Relaxed crystal structures

HAsO3 (P21/c), relaxed in HSE06:
{"group": "P2_1/c", "cell": {"a": 5.764, "b": 12.115, "c": 4.827, "beta": 116.13}, "sites": [["H", "4e", 0.7393, 0.0582, 0.8789], ["As", "4e", 0.0898, 0.1659, 0.1132], ["O", "4e", 0.1341, 0.2066, 0.4798], ["O", "4e", 0.7719, 0.1403, -0.097], ["O", "4e", 0.2954, 0.0711, 0.1426]]}
